Relaxed structures: amorphous SiO2/HfO2 with an oxide layer of 75% Pm and 25% Nb

Each slab has the added oxide between SiO2 below and HfO2 above. Learned potentials melted, quenched and relaxed it. DFT then relaxed only its middle, for up to 12 steps.

A slab (Hf24Nb2O110Pm6Si24), relaxed in r2SCAN:
166
Lattice="10.5 0 0 0 10.5 0 0 0 30" pbc="T T F"
O 1.498 8.148 5.44
O 9.318 9.075 5.542
O 4.139 8.991 5.569
O 6.758 9.815 5.809
O 3.448 6.298 5.859
Si 2.994 7.885 6.043
Si 0.307 8.926 6.231
O 0.81 10.486 6.334
Si 5.265 9.789 6.495
Si 8.231 9.89 6.468
O 5.073 0.924 6.67
O 8.931 0.849 6.859
O 4.364 3.748 6.9
O 0.397 2.699 7.112
Si 3.603 5.219 7.12
Si 0.012 1.104 7.222
Si 4.455 2.186 7.507
O 2.082 4.79 7.551
O 10.45 8.149 7.649
O 2.952 1.601 7.705
O 2.825 8.132 7.65
O 5.263 8.869 7.873
O 8.076 9.159 7.901
Si 1.056 3.74 8.22
O 4.382 6.175 8.228
O 8.307 6.559 8.32
Si 4.171 7.804 8.509
Si 9.045 8.014 8.479
O 0.596 0.721 8.72
O 5.297 2.321 8.906
Si 2.056 1.378 9.038
O 6.665 4.502 9.021
O 10.365 4.466 9.027
O 1.794 2.932 9.446
Si 7.559 5.769 9.535
Si 5.852 3.422 9.923
O 3.931 8.343 9.971
O 9.332 8.156 10.066
O 2.856 0.594 10.154
O 6.527 6.71 10.364
Si 10.114 4.669 10.638
O 4.604 4.16 10.664
O 8.631 5.308 10.657
O 6.646 2.648 11.137
O 0.693 5.595 11.382
O 10.043 3.301 11.525
Si 3.648 8.354 11.543
Si 9.035 8.643 11.586
O 9.747 10.098 11.696
Si 2.884 0.776 11.756
O 2.4 7.406 11.797
O 7.397 8.695 11.786
Si 6.473 7.354 11.853
O 3.649 2.148 12.141
Si 4.025 3.737 12.113
O 4.956 7.731 12.195
O 3.508 9.848 12.197
O 1.412 1.005 12.343
O 2.903 4.783 12.535
Si 1.816 6.045 12.472
Si 6.664 2.759 12.77
O 9.562 7.777 12.828
Si 0.067 0.305 12.888
Si 9.557 3.059 13.052
O 6.805 6.36 13.091
O 8.015 3.526 13.2
O 5.322 3.704 13.173
O 9.583 1.48 13.415
O 6.506 1.456 13.72
O 1.446 6.446 13.959
O 0.546 9.848 14.113
O 10.495 3.764 14.159
O 5.454 8.311 14.646
O 8.128 9.709 14.632
O 4.306 0.459 14.746
Hf 9.671 8.456 14.735
Nb 5.954 10.08 14.656
Nb 5.959 6.344 14.852
O 4.327 5.656 15.283
O 7.023 4.909 15.516
Pm 5.06 2.697 15.591
Si 0.429 3.353 15.69
O 9.97 6.719 15.761
Pm 2.193 0.136 16.049
O 0.321 1.756 15.982
Pm 2.047 6.371 16.045
O 1.843 4.005 16.07
O 7.084 7.254 16.204
Pm 8.616 0.759 16.392
O 6.372 10.356 16.392
O 2.773 8.521 16.56
O 10.08 9.367 16.606
O 9.736 3.991 16.675
Hf 8.481 5.827 16.661
O 3.49 1.867 16.866
O 6.803 2.488 16.966
Pm 6.429 8.477 18.093
O 4.513 7.065 18.239
O 8.642 7.282 18.24
Pm 2.829 3.377 18.405
O 1.199 7.47 18.417
O 8.303 10.034 18.407
O 1.456 10.062 18.428
O 4.952 4.342 18.455
O 8.165 4.834 18.49
O 1.11 4.953 18.485
O 4.584 9.836 18.473
Hf 3.052 8.475 18.611
Hf 10.112 8.747 18.6
Hf 6.68 3.353 18.767
Hf 10.019 3.686 18.763
O 0.807 2.256 19.093
O 8.601 2.256 19.087
O 3.216 1.736 19.939
O 6.256 1.742 19.857
Hf 4.74 5.875 19.942
O 6.497 7.083 19.989
Hf 4.724 0.447 20.095
Hf 8.077 0.583 20.083
Hf 1.475 0.664 20.081
Hf 1.278 6.16 20.104
Hf 8.261 6.192 20.117
O 3.032 7.153 20.24
O 10.007 7.316 20.342
O 10.03 10.14 20.373
O 6.572 4.584 20.542
O 3.006 4.661 20.491
O 9.938 4.659 20.523
O 6.527 9.821 20.536
O 2.984 9.757 20.557
O 1.265 0.527 22.188
O 4.75 0.519 22.182
O 8.269 0.521 22.187
O 1.266 5.776 22.182
O 4.766 5.772 22.186
O 8.248 5.775 22.187
O 4.759 3.243 22.369
O 8.254 3.249 22.375
O 1.26 3.253 22.385
O 1.265 8.499 22.375
O 4.763 8.495 22.377
O 8.266 8.499 22.384
Hf 3.012 4.366 22.666
Hf 6.505 4.369 22.67
Hf 10.007 4.364 22.668
Hf 3.013 9.617 22.668
Hf 6.512 9.61 22.666
Hf 10.016 9.618 22.674
Hf 1.261 1.78 23.771
Hf 4.757 1.779 23.763
Hf 8.257 1.782 23.765
Hf 1.264 7.032 23.765
Hf 4.762 7.029 23.769
Hf 8.261 7.028 23.771
O 3.008 0.488 24.143
O 6.507 0.488 24.13
O 10.014 0.49 24.145
O 3.014 5.739 24.137
O 6.507 5.737 24.148
O 10.01 5.739 24.134
O 3.014 2.931 24.194
O 6.504 2.929 24.194
O 10.003 2.929 24.193
O 3.012 8.181 24.195
O 6.511 8.179 24.197
O 10.017 8.179 24.197

A slab (Hf24Nb2O110Pm6Si24), relaxed in r2SCAN:
166
Lattice="10.5 0 0 0 10.5 0 0 0 30" pbc="T T F"
O 9.98 6.447 5.423
O 8.835 9.25 5.443
O 8.344 1.584 5.85
O 1.002 4.284 5.769
Si 9.176 7.733 6.061
O 4.013 0.08 6.224
O 3.7 4.014 6.186
O 8.813 4.104 6.164
O 5.351 8.254 6.217
O 2.123 1.965 6.29
Si 10.143 5.045 6.263
O 7.734 7.048 6.253
Si 8.335 0.041 6.372
O 6.27 3.27 6.435
Si 2.203 3.553 6.594
O 1.362 9.98 6.648
Si 7.845 2.907 6.685
O 6.756 10.362 6.712
O 5.545 5.747 6.804
Si 5.262 9.753 6.84
Si 2.582 0.539 6.877
Si 6.294 7.138 6.934
Si 5.084 4.227 7.003
O 10.095 8.07 7.358
O 9.394 0.018 7.627
Si 0.196 9.522 7.713
O 10.331 5.324 7.865
O 1.98 3.914 8.183
O 7.871 2.614 8.3
O 4.989 9.603 8.427
O 2.798 0.661 8.476
O 6.611 7.559 8.482
O 4.756 4.007 8.572
Si 0.583 4.335 8.912
O 10.26 2.956 9.085
O 0.914 9.46 9.162
Si 6.008 8.742 9.378
Si 8.789 2.517 9.624
O 7.336 9.549 9.734
Si 2.056 10.496 9.768
Si 4.866 3.959 10.174
O 8.837 1.067 10.298
O 0.897 5.095 10.278
O 2.776 7.039 10.299
O 3.119 9.647 10.626
O 5.013 2.465 10.659
O 5.194 8.17 10.661
O 3.483 4.581 10.769
O 6.089 4.895 10.804
O 1.575 1.048 10.931
O 8.292 3.457 10.859
Si 2.282 5.615 10.918
Si 7.959 10.365 10.962
Si 3.625 8.196 11.056
Si 7.323 4.413 11.756
O 9.049 9.47 11.775
O 6.787 0.227 11.968
O 8.417 5.309 12.533
O 1.857 5.856 12.462
Si 1.621 0.948 12.576
Pm 5.215 1.487 12.568
O 3.389 8.008 12.649
O 6.626 3.504 12.976
O 0.696 10.215 13.056
O 0.954 2.311 13.244
Si 9.588 9.974 13.202
O 3.082 0.822 13.255
Si 2.516 6.891 13.513
O 8.85 0.776 13.772
Pm 9.126 2.989 13.794
O 3.123 3.824 13.857
Pm 9.74 6.323 14.204
O 1.27 7.555 14.297
O 9.34 8.764 14.257
Si 1.746 3.279 14.43
O 3.71 6.313 14.465
O 0.469 4.302 14.62
Pm 5.147 4.404 14.681
O 4.918 2.181 14.861
O 5.05 10.065 14.938
O 8.022 4.896 15.063
Nb 3.703 0.824 15.396
O 2.311 9.945 15.558
O 2.141 2.276 15.715
Pm 4.04 8.181 15.732
Pm 7.678 9.291 15.822
Hf 0.653 8.884 16.14
O 8.933 2.84 16.206
O 6.129 7.444 16.368
O 9.574 7.394 16.352
Si 7.954 4.147 16.478
O 9.55 10.364 16.554
O 6.4 3.648 16.725
O 2.127 7.572 16.696
O 6.757 0.734 16.912
O 4.008 0.819 17.343
Hf 9.675 1.537 17.677
O 8.337 5.108 17.745
O 1.008 0.498 17.918
Nb 6.015 1.971 18.002
O 0.64 3.005 18.129
O 4.154 5.987 18.098
O 4.253 3.1 18.152
O 7.721 8.356 18.208
O 4.25 8.522 18.176
Hf 2.431 1.966 18.273
O 0.723 5.897 18.263
O 0.502 8.48 18.258
Hf 9.505 6.99 18.405
Hf 5.857 7.209 18.351
O 7.824 2.453 18.507
Hf 2.416 7.032 18.585
O 5.976 0.425 19.419
O 9.349 0.364 19.392
O 6.205 5.603 19.534
Hf 4.303 4.511 19.624
Hf 0.732 9.866 19.649
Hf 7.837 4.224 19.694
Hf 0.663 4.416 19.68
Hf 7.752 9.67 19.747
Hf 4.252 9.828 19.694
O 2.617 0.472 19.763
O 9.36 5.645 19.943
O 2.451 3.081 20.038
O 2.511 5.543 19.988
O 5.952 3.134 20.092
O 2.433 8.441 20.111
O 5.952 8.42 20.141
O 9.541 3.135 20.216
O 9.414 8.403 20.168
O 0.717 4.285 21.78
O 4.216 4.284 21.784
O 7.72 4.288 21.786
O 0.722 9.534 21.793
O 4.231 9.537 21.791
O 7.726 9.539 21.796
O 0.722 1.76 21.975
O 4.222 1.761 21.981
O 7.722 1.765 21.988
O 0.722 7.013 21.979
O 4.222 7.014 21.979
O 7.722 7.015 21.986
Hf 2.471 2.879 22.265
Hf 5.971 2.879 22.272
Hf 9.473 2.88 22.269
Hf 2.473 8.13 22.274
Hf 5.973 8.131 22.278
Hf 9.473 8.133 22.279
Hf 0.724 0.297 23.371
Hf 4.223 0.296 23.373
Hf 7.724 0.297 23.377
Hf 0.72 5.543 23.363
Hf 4.218 5.544 23.365
Hf 7.72 5.544 23.37
O 2.469 4.254 23.734
O 5.969 4.254 23.739
O 9.471 4.255 23.738
O 2.475 9.505 23.743
O 5.974 9.507 23.747
O 2.47 1.447 23.797
O 5.97 1.447 23.801
O 9.477 1.448 23.798
O 2.471 6.693 23.794
O 5.968 6.693 23.801
O 9.473 6.694 23.799
O 9.474 9.506 23.751

A slab (Hf24Nb2O110Pm6Si24), relaxed in r2SCAN:
166
Lattice="10.5 0 0 0 10.5 0 0 0 30" pbc="T T F"
O 6.786 10.088 5.489
O 1.712 0.873 5.617
O 9.535 0.22 5.694
O 4.285 0.281 5.682
O 4.627 8.132 5.748
O 7.779 2.079 6.048
O 3.583 2.873 6.04
O 4.343 5.45 5.995
O 2.183 6.984 6.063
Si 5.308 9.598 6.099
Si 8.001 0.454 6.226
Si 3.167 1.306 6.249
Si 0.483 0.132 6.428
O 9.868 6.897 6.373
Si 3.774 6.914 6.459
O 8.024 4.979 6.639
O 0.832 9.074 6.702
Si 4.42 4.039 6.823
Si 0.841 7.464 6.851
Si 7.532 3.424 6.972
O 5.934 3.531 7.03
Si 8.569 6.41 7.262
O 7.524 7.674 7.504
O 5.565 9.463 7.696
O 7.997 10.326 7.756
O 0.487 0.898 7.875
O 3.092 1.121 7.855
O 3.866 6.94 8.104
O 8.294 2.97 8.323
O 3.903 4.361 8.337
Si 7.041 9.083 8.258
O 1.005 6.893 8.375
Si 1.804 0.98 8.82
O 9.058 6.115 8.773
Si 3.947 5.738 9.211
Si 10.448 6.362 9.528
O 1.645 2.392 9.636
O 1.897 10.129 9.649
O 5.504 5.797 9.776
O 7.476 8.846 9.82
Si 8.259 3.14 9.906
O 0.495 4.919 10.054
O 7.855 4.623 10.292
O 9.708 2.647 10.446
Si 0.734 3.373 10.569
O 3.07 5.835 10.558
O 9.802 7.436 10.603
O 7.233 2.219 10.818
Si 6.603 5.466 10.89
Si 8.291 7.974 10.985
O 1.823 7.986 11.202
Si 1.877 9.618 11.19
O 7.289 6.795 11.472
O 3.301 10.058 11.811
Si 2.781 6.835 11.855
O 0.616 10.242 11.927
O 6.044 4.411 12.017
Pm 9.29 0.803 12.061
O 1.12 3.257 12.081
Si 6.699 2.947 12.239
O 4.142 7.621 12.323
O 8.508 8.947 12.26
O 5.639 1.97 12.92
O 8.134 3.011 13.041
Si 3.946 9.128 12.992
O 2.076 6.128 13.12
O 5.381 9.801 13.293
O 7.609 0.355 13.566
Si 6.041 0.666 13.832
Pm 1.695 3.99 14.124
O 9.986 1.575 14.204
O 2.985 9.109 14.245
Nb 8.104 8.873 14.317
Si 8.954 2.875 14.472
O 9.927 4.114 14.736
O 6.798 7.763 14.801
O 2.024 1.715 14.929
O 9.583 7.982 14.905
Pm 1.513 7.734 15.117
O 5.713 0.995 15.359
Si 0.624 1.096 15.397
O 3.556 3.887 15.535
O 0.512 10.015 15.629
O 8.012 2.602 15.71
O 3.686 6.915 15.847
O 8.167 10.039 15.869
O 1.405 5.386 16.189
Pm 3.768 1.623 16.586
Nb 3.32 5.355 16.684
O 0.192 1.869 16.778
Hf 7.112 1.237 17.015
Pm 6.157 7.367 17.006
Hf 9.645 9.231 17.109
Pm 9.77 4.332 17.153
O 5.177 5.245 17.239
O 0.712 7.872 17.328
O 5.63 2.511 17.646
O 7.802 5.464 17.608
O 5.837 10.114 17.661
O 8.276 7.919 17.838
O 2.677 0.244 18.13
O 2.663 2.948 18.238
O 7.983 2.81 18.302
O 8.214 0.031 18.426
Hf 6.444 4.279 18.51
O 3.022 6.396 18.539
O 0.181 10.138 18.582
Hf 0.998 1.526 18.737
O 0.009 3.277 19.043
O 10.101 5.813 18.966
Hf 1.044 7.13 19.113
O 6.168 6.554 19.275
Hf 8.33 6.722 19.533
Hf 6.254 10.105 19.605
O 4.752 8.639 19.817
Hf 3.249 10.076 19.921
O 4.785 0.88 20.027
O 4.945 4.48 19.954
O 9.982 8.084 20.031
Hf 8.882 2.804 20.095
Hf 3.434 3.189 20.063
Hf 4.267 6.538 20.099
Hf 9.258 10.001 20.129
O 7.772 4.65 20.311
O 10.182 1.251 20.407
O 2.256 8.239 20.447
O 7.55 1.129 20.547
O 2.25 1.379 20.491
O 7.517 8.607 20.458
O 2.408 4.811 20.556
O 3.507 3.039 22.154
O 8.758 3.035 22.151
O 3.508 6.538 22.153
O 8.757 6.534 22.151
O 3.507 10.036 22.153
O 8.757 10.034 22.152
O 0.979 3.035 22.35
O 6.23 3.034 22.348
O 0.979 6.537 22.348
O 6.228 6.534 22.346
O 0.979 10.037 22.349
O 6.228 10.035 22.347
Hf 2.091 1.286 22.637
Hf 7.342 1.285 22.633
Hf 2.092 4.788 22.637
Hf 7.343 4.785 22.634
Hf 2.093 8.287 22.636
Hf 7.342 8.285 22.634
Hf 4.757 3.035 23.739
Hf 10.005 3.034 23.737
Hf 4.755 6.534 23.737
Hf 10.004 6.534 23.737
Hf 4.756 10.034 23.738
Hf 10.006 10.034 23.738
O 3.458 1.288 24.111
O 8.707 1.288 24.109
O 3.458 4.792 24.113
O 8.708 4.787 24.11
O 3.459 8.288 24.112
O 8.708 8.286 24.109
O 0.65 1.284 24.161
O 5.9 1.285 24.16
O 0.649 4.785 24.159
O 5.9 4.784 24.159
O 0.65 8.285 24.161
O 5.901 8.284 24.157

A slab (Hf24Nb2O110Pm6Si24), relaxed in r2SCAN:
166
Lattice="10.5 0 0 0 10.5 0 0 0 29" pbc="T T F"
O 10.209 9.089 5.085
O 5.078 9.391 5.15
O 7.659 10.104 5.075
O 9.969 1.146 5.172
O 5.818 1.536 5.19
O 4.571 6.675 5.266
O 2.568 8.235 5.285
O 1.618 2.688 5.435
O 4.926 4.071 5.637
Si 9.177 10.267 5.605
Si 6.171 0 5.651
O 2.42 5.132 5.676
Si 4.148 8.184 5.739
O 7.561 3.459 5.824
Si 1.2 8.951 5.799
O 1.77 10.483 5.811
Si 0.911 1.338 5.941
Si 6.017 2.934 6.029
Si 4.015 5.354 6.054
Si 1.333 4.062 6.27
O 10.188 4.301 6.277
Si 8.727 3.839 6.914
O 0.701 8.116 7.103
O 9.097 10.41 7.245
O 6.209 0.022 7.281
O 4.386 8.223 7.362
O 0.667 1.459 7.541
O 5.759 2.565 7.6
O 4.184 5.686 7.663
O 1.819 3.884 7.791
O 8.077 5.046 7.775
O 8.884 2.545 7.887
Si 9.695 1.157 8.131
Si 5.887 1.155 8.391
Si 4.749 7.035 8.422
O 6.361 6.863 8.632
Si 0.97 7.788 8.638
O 4.346 0.876 8.944
Si 7.842 6.235 8.853
O 1.113 6.183 8.99
O 8.881 7.414 9.012
O 2.433 8.388 9.086
Si 1.415 4.575 9.226
O 0.167 8.878 9.584
O 9.768 0.792 9.683
O 6.826 1.207 9.674
O 1.817 0.528 9.938
O 0 4.064 9.93
O 4.375 7.22 9.988
O 2.724 4.109 10.111
Si 3.394 0.603 10.204
O 8.092 5.423 10.293
Si 0.414 10.334 10.344
Si 3.205 8.206 10.519
O 5.457 3.357 10.591
Si 9.108 4.261 10.794
Si 6.696 2.303 10.883
O 8.179 2.937 10.931
O 3.828 9.717 10.959
Si 3.868 3.439 11.059
O 3.585 1.806 11.324
Pm 9.089 8.175 11.266
O 2.354 7.662 11.716
O 0.019 9.945 11.819
O 6.424 1.46 12.251
O 9.491 4.626 12.328
O 3.816 4.255 12.435
O 7.757 9.453 12.6
O 7.735 6.666 12.933
O 10.27 7.009 12.959
Si 9.143 5.898 13.304
Pm 4.632 0.331 13.455
Nb 7.939 0.716 13.575
O 1.705 3.098 13.647
O 4.964 8.732 13.608
Si 3.001 4.017 13.854
Pm 1.827 7.575 13.874
O 7.95 2.593 14.145
Hf 6.818 8.142 14.127
O 9.65 0.599 14.256
O 2.656 5.482 14.515
O 4.251 3.355 14.731
O 6.743 10.438 14.708
O 9.014 5.19 14.766
Pm 10.294 2.833 14.926
Pm 6.53 4.264 14.948
O 6.096 6.551 15.258
O 1.655 9.424 15.342
O 8.458 8.099 15.4
O 4.085 0.745 15.632
O 0.592 6.683 15.675
O 1.914 3.416 16.281
Pm 9.93 9.799 16.267
O 4.19 8.133 16.463
Hf 3.751 2.525 16.634
Hf 1.838 5.356 16.564
Hf 9.226 6.47 16.558
Hf 3.056 9.773 16.675
O 9.823 1.61 16.782
O 5.886 3.086 16.855
O 7.468 5.093 17.035
O 3.922 5.222 17.118
Hf 5.338 6.762 17.203
O 7.718 0.16 17.372
O 10.341 4.952 17.428
O 2.392 1.077 17.538
O 9.894 7.994 17.659
Si 6.753 3.926 18
O 6.831 7.93 18.091
O 2.07 8.826 18.23
Nb 6.652 9.741 18.533
O 4.741 9.918 18.532
Hf 9.114 1.473 18.596
O 3.711 2.917 18.644
O 1.965 5.61 18.565
O 7.767 3.011 18.843
O 5.771 4.796 18.93
O 10.168 10.301 18.983
O 4.375 6.993 19.145
O 0.123 2.719 19.178
Hf 3.776 4.939 19.294
Hf 2.011 1.841 19.35
Hf 0.316 8.381 19.437
Hf 0.346 4.886 19.477
Hf 3.451 8.707 19.727
O 9.92 6.597 19.77
O 7.433 10.476 20.021
O 2.385 0.037 20.175
O 2.127 3.794 20.203
O 1.996 7.409 20.245
O 0.636 1.804 21.754
O 5.887 1.807 21.758
O 0.642 5.307 21.757
O 5.89 5.305 21.757
O 0.639 8.809 21.757
O 5.89 8.808 21.759
O 3.165 1.806 21.956
O 8.416 1.805 21.953
O 3.169 5.304 21.955
O 8.418 5.306 21.952
O 3.168 8.806 21.955
O 8.417 8.806 21.961
Hf 2.054 0.055 22.24
Hf 7.305 0.056 22.243
Hf 2.055 3.556 22.241
Hf 7.304 3.555 22.241
Hf 2.056 7.056 22.241
Hf 7.306 7.055 22.242
Hf 4.64 1.805 23.345
Hf 9.891 1.804 23.341
Hf 4.642 5.304 23.344
Hf 9.891 5.304 23.342
Hf 4.642 8.806 23.343
Hf 9.894 8.805 23.345
O 0.69 0.057 23.714
O 5.938 0.057 23.716
O 0.687 3.555 23.712
O 5.937 3.554 23.714
O 0.689 7.057 23.713
O 5.939 7.054 23.715
O 3.497 0.056 23.767
O 8.748 0.057 23.769
O 3.495 3.556 23.77
O 8.746 3.556 23.765
O 3.498 7.056 23.766
O 8.748 7.053 23.768

A slab (Hf24Nb2O110Pm6Si24), relaxed in r2SCAN:
166
Lattice="10.5 0 0 0 10.5 0 0 0 30" pbc="T T F"
O 7.376 3.233 5.25
O 6.539 0.26 5.658
Si 7.037 1.801 6.035
O 9.09 5.178 6.15
O 6.461 5.6 6.204
Si 7.638 4.477 6.291
O 8.537 1.467 6.563
O 10.352 9.984 6.619
O 4.227 7.091 6.664
O 6.605 8.215 6.722
O 0.634 2.072 6.843
O 5.668 2.308 6.775
O 10.481 7.232 6.878
Si 6.073 9.755 6.874
Si 5.798 6.813 7.033
O 4.453 9.65 7.011
Si 9.944 0.983 7.149
O 2.06 8.692 7.145
O 3.15 3.108 7.24
O 0.946 4.693 7.252
Si 10.15 5.696 7.275
Si 0.469 8.68 7.395
Si 3.575 8.362 7.481
Si 1.544 3.213 7.581
O 7.687 3.846 7.789
Si 4.573 2.698 7.901
O 6.627 10.364 8.29
O 5.784 6.479 8.64
O 9.738 0.863 8.75
O 5.279 3.87 8.815
O 9.519 5.755 8.769
O 4.537 1.378 8.857
O 0.088 8.867 8.977
O 3.736 7.984 9.07
O 1.504 2.949 9.169
Si 6.876 3.673 9.173
Si 5.978 0.838 9.422
O 6.965 2.117 9.682
Si 4.806 7.014 9.827
Si 10.416 10.27 9.752
O 1.389 0.366 10.096
O 7.466 4.814 10.174
Si 8.849 5.708 10.248
Si 1.691 1.957 10.443
O 4.238 5.736 10.62
O 5.683 0.125 10.856
O 5.563 7.964 10.896
O 8.696 7.198 10.957
O 9.549 9.823 11.035
O 9.81 4.768 11.129
O 3.074 2.084 11.202
O 0.469 2.274 11.457
O 1.939 4.907 11.54
Si 5.857 9.256 11.78
Si 3.275 5.774 11.939
Si 8.858 8.589 11.876
Si 0.481 4.986 12.212
O 2.975 7.339 12.177
O 7.372 9.118 12.27
Pm 4.457 1.526 12.734
O 6.449 2.476 12.696
O 0.236 6.405 12.87
O 9.038 1.88 13.022
Si 0.123 2.296 13.019
O 4.928 9.669 13.056
O 3.872 5.071 13.279
O 9.647 8.53 13.282
O 0.228 3.885 13.431
Pm 1.51 8.322 13.38
Si 7.669 2.334 13.639
O 0.986 1.356 13.976
O 7.517 5.437 14.703
O 1.866 6.372 14.761
Pm 9.522 6.54 14.796
O 4.386 1.182 15.019
O 5.021 6.82 15.037
O 7.614 2.47 15.173
Nb 3.423 5.565 15.203
O 2.42 9.415 15.212
Pm 4.647 9.338 15.359
Si 6.535 6.41 15.533
O 7.294 7.889 15.517
O 3.755 3.694 15.694
O 9.185 10.337 16.019
Pm 0.963 0.557 16.056
Si 4.195 2.231 16.255
O 9.72 5.344 16.722
O 9.768 7.947 16.704
Nb 8.126 9.145 16.828
Pm 8.182 3.752 16.89
O 3.207 6.203 16.943
O 6.369 10.044 16.886
O 6.458 5.748 17.009
O 2.916 1.61 17.13
O 5.53 2.215 17.187
O 10.027 2.122 17.339
Hf 9.959 6.666 18.256
O 7.867 7.778 18.442
O 1.267 7.831 18.519
Hf 6.232 0.873 18.57
O 8.225 10.283 18.628
O 4.714 7.584 18.725
O 4.467 10.214 18.702
O 1.07 0.182 18.781
O 1.063 5.326 18.792
O 4.566 5.054 18.894
O 8.217 5.212 18.905
Hf 2.863 6.505 18.881
Hf 9.703 1.21 19.012
Hf 6.288 6.278 19
Hf 3.004 1.069 19.138
O 7.744 2.36 19.05
O 4.885 2.01 19.722
O 2.509 2.813 19.96
O 9.841 7.851 20.156
Hf 1.071 9.015 20.193
O 10.033 2.724 20.251
Hf 4.666 8.898 20.292
Hf 8.099 8.909 20.29
Hf 4.392 3.812 20.358
Hf 8.253 3.901 20.371
Hf 1.024 4.138 20.358
O 2.849 7.915 20.464
O 6.425 7.688 20.585
O 6.387 10.308 20.583
O 6.34 4.792 20.715
O 2.812 5.197 20.811
O 9.788 10.346 20.77
O 2.821 10.407 20.795
O 9.807 5.141 20.9
O 8.081 3.934 22.447
O 1.079 9.18 22.449
O 4.587 9.181 22.448
O 8.078 9.182 22.45
O 1.084 3.928 22.453
O 4.578 3.929 22.451
O 1.08 1.205 22.649
O 4.584 1.205 22.643
O 8.082 1.21 22.634
O 1.084 6.454 22.645
O 4.581 6.456 22.641
O 8.081 6.457 22.642
Hf 2.831 0.092 22.932
Hf 6.334 0.089 22.932
Hf 9.829 0.092 22.933
Hf 2.832 5.34 22.937
Hf 6.33 5.341 22.932
Hf 9.831 5.343 22.932
Hf 1.081 2.678 24.037
Hf 4.583 2.674 24.034
Hf 8.081 2.676 24.029
Hf 1.082 7.926 24.033
Hf 4.583 7.926 24.032
Hf 8.08 7.926 24.034
O 2.831 3.968 24.411
O 6.33 3.967 24.402
O 9.83 3.969 24.404
O 2.832 9.219 24.401
O 6.331 9.218 24.408
O 9.826 9.219 24.405
O 2.833 1.527 24.46
O 6.336 1.525 24.457
O 9.826 1.528 24.46
O 2.833 6.778 24.46
O 6.33 6.775 24.459
O 9.831 6.778 24.458
